Relaxed point defects in CuHf5Au3 (I4mm)

Each is one defect in a periodic cell, named by the atoms that it adds and removes. Nearby atoms may have rearranged, and its site needn't be the most stable one. Unless it was free, the lattice is the bulk crystal's, which may come from another functional.

One Cu vacancy (Au48Cu15Hf80, net moment 0.1 μB), relaxed in r2SCAN:
143
Lattice="-6.7379 -6.7379 0 -6.7379 6.7379 0 0 0 -30.3884" pbc="T T T"
Cu -6.738 0 -30.288
Hf -5.097 -5.097 -28.894
Hf -8.461 -1.724 -28.873
Hf -5.014 -1.724 -28.873
Hf -1.64 -1.64 -28.894
Hf -1.64 1.64 -28.894
Hf -8.461 1.724 -28.873
Hf -5.014 1.724 -28.873
Hf -5.097 5.097 -28.894
Au -6.738 0 -27.315
Au -3.369 -3.369 -27.156
Au -6.738 -3.346 -27.188
Au -10.084 0 -27.188
Au -3.392 0 -27.188
Au -6.738 3.346 -27.188
Au -3.369 3.369 -27.156
Au 0 0 -27.099
Hf -5.044 -5.044 -25.414
Hf -8.408 -1.67 -25.4
Hf -5.067 -1.67 -25.4
Hf -1.694 -1.694 -25.414
Hf -8.408 1.67 -25.4
Hf -5.067 1.67 -25.4
Hf -1.694 1.694 -25.414
Hf -5.044 5.044 -25.414
Hf -6.738 -3.369 -23.456
Hf -3.369 -3.369 -23.464
Hf -10.107 0 -23.456
Hf -3.369 0 -23.456
Hf 0 0 -23.486
Hf -6.738 3.369 -23.456
Hf -3.369 3.369 -23.464
Hf -6.738 0 -23.43
Au -5.059 -5.059 -21.958
Au -1.679 -1.679 -21.958
Au -1.679 1.679 -21.958
Au -5.059 5.059 -21.958
Au -8.425 -1.687 -21.948
Au -5.051 -1.687 -21.948
Au -8.425 1.687 -21.948
Au -5.051 1.687 -21.948
Au -6.738 -3.37 -20.273
Au -3.369 -3.369 -20.284
Au -10.107 0 -20.273
Au -6.738 0 -20.263
Au -3.368 0 -20.273
Au 0 0 -20.264
Au -6.738 3.37 -20.273
Au -3.369 3.369 -20.284
Hf -5.048 -5.048 -18.764
Hf -8.428 -1.69 -18.763
Hf -5.048 -1.69 -18.763
Hf -1.689 -1.689 -18.764
Hf -8.428 1.69 -18.763
Hf -5.048 1.69 -18.763
Hf -1.689 1.689 -18.764
Hf -5.048 5.048 -18.764
Hf -6.738 -3.369 -16.801
Hf -3.369 -3.369 -16.78
Hf -10.107 0 -16.801
Hf -6.738 0 -16.829
Hf -3.369 0 -16.801
Hf 0 0 -16.831
Hf -6.738 3.369 -16.801
Hf -3.369 3.369 -16.78
Cu -5.137 -5.137 -15.197
Cu -8.338 -1.6 -15.197
Cu -5.138 -1.6 -15.197
Cu -1.601 -1.601 -15.197
Cu -8.338 1.6 -15.197
Cu -5.138 1.6 -15.197
Cu -1.601 1.601 -15.197
Cu -5.137 5.137 -15.197
Hf -6.738 -3.368 -13.68
Hf -3.369 -3.369 -13.737
Hf -10.106 0 -13.68
Hf -3.369 0 -13.68
Hf -6.738 3.368 -13.68
Hf -3.369 3.369 -13.737
Hf -6.738 0 -13.613
Hf 0 0 -13.615
Au -5.021 -5.021 -11.983
Au -8.455 -1.717 -11.98
Au -5.021 -1.717 -11.98
Au -1.716 -1.716 -11.983
Au -8.455 1.717 -11.98
Au -5.021 1.717 -11.98
Au -1.716 1.716 -11.983
Au -5.021 5.021 -11.983
Hf -6.738 -3.37 -10.201
Hf -3.369 -3.369 -10.191
Hf -10.107 0 -10.201
Hf -6.738 0 -10.204
Hf -3.368 0 -10.201
Hf 0 0 -10.205
Hf -6.738 3.37 -10.201
Hf -3.369 3.369 -10.191
Hf -5.056 -5.056 -8.251
Hf -8.42 -1.682 -8.251
Hf -5.056 -1.682 -8.251
Hf -1.682 -1.682 -8.251
Hf -8.42 1.682 -8.251
Hf -5.056 1.682 -8.251
Hf -1.682 1.682 -8.251
Hf -5.056 5.056 -8.251
Au -3.369 -3.369 -6.755
Au -3.369 3.369 -6.755
Au -6.738 -3.365 -6.744
Au -10.103 0 -6.744
Au -6.738 0 -6.735
Au -3.373 0 -6.744
Au 0 0 -6.741
Au -6.738 3.365 -6.744
Au -5.04 -5.04 -5.072
Au -8.432 -1.695 -5.059
Au -5.043 -1.695 -5.059
Au -1.697 -1.697 -5.072
Au -8.432 1.695 -5.059
Au -5.043 1.695 -5.059
Au -1.697 1.697 -5.072
Au -5.04 5.04 -5.072
Hf -6.738 0 -3.583
Hf 0 0 -3.606
Hf -6.738 -3.378 -3.549
Hf -3.369 -3.369 -3.523
Hf -10.116 0 -3.549
Hf -3.36 0 -3.549
Hf -6.738 3.378 -3.549
Hf -3.369 3.369 -3.523
Hf -5.081 -5.081 -1.583
Hf -8.402 -1.664 -1.605
Hf -5.074 -1.664 -1.605
Hf -1.656 -1.656 -1.583
Hf -8.402 1.664 -1.605
Hf -5.074 1.664 -1.605
Hf -1.656 1.656 -1.583
Hf -5.081 5.081 -1.583
Cu -3.369 -3.369 -0.059
Cu -3.369 3.369 -0.059
Cu -6.738 -3.332 0
Cu -10.07 0 0
Cu -3.406 0 0
Cu -6.738 3.332 0
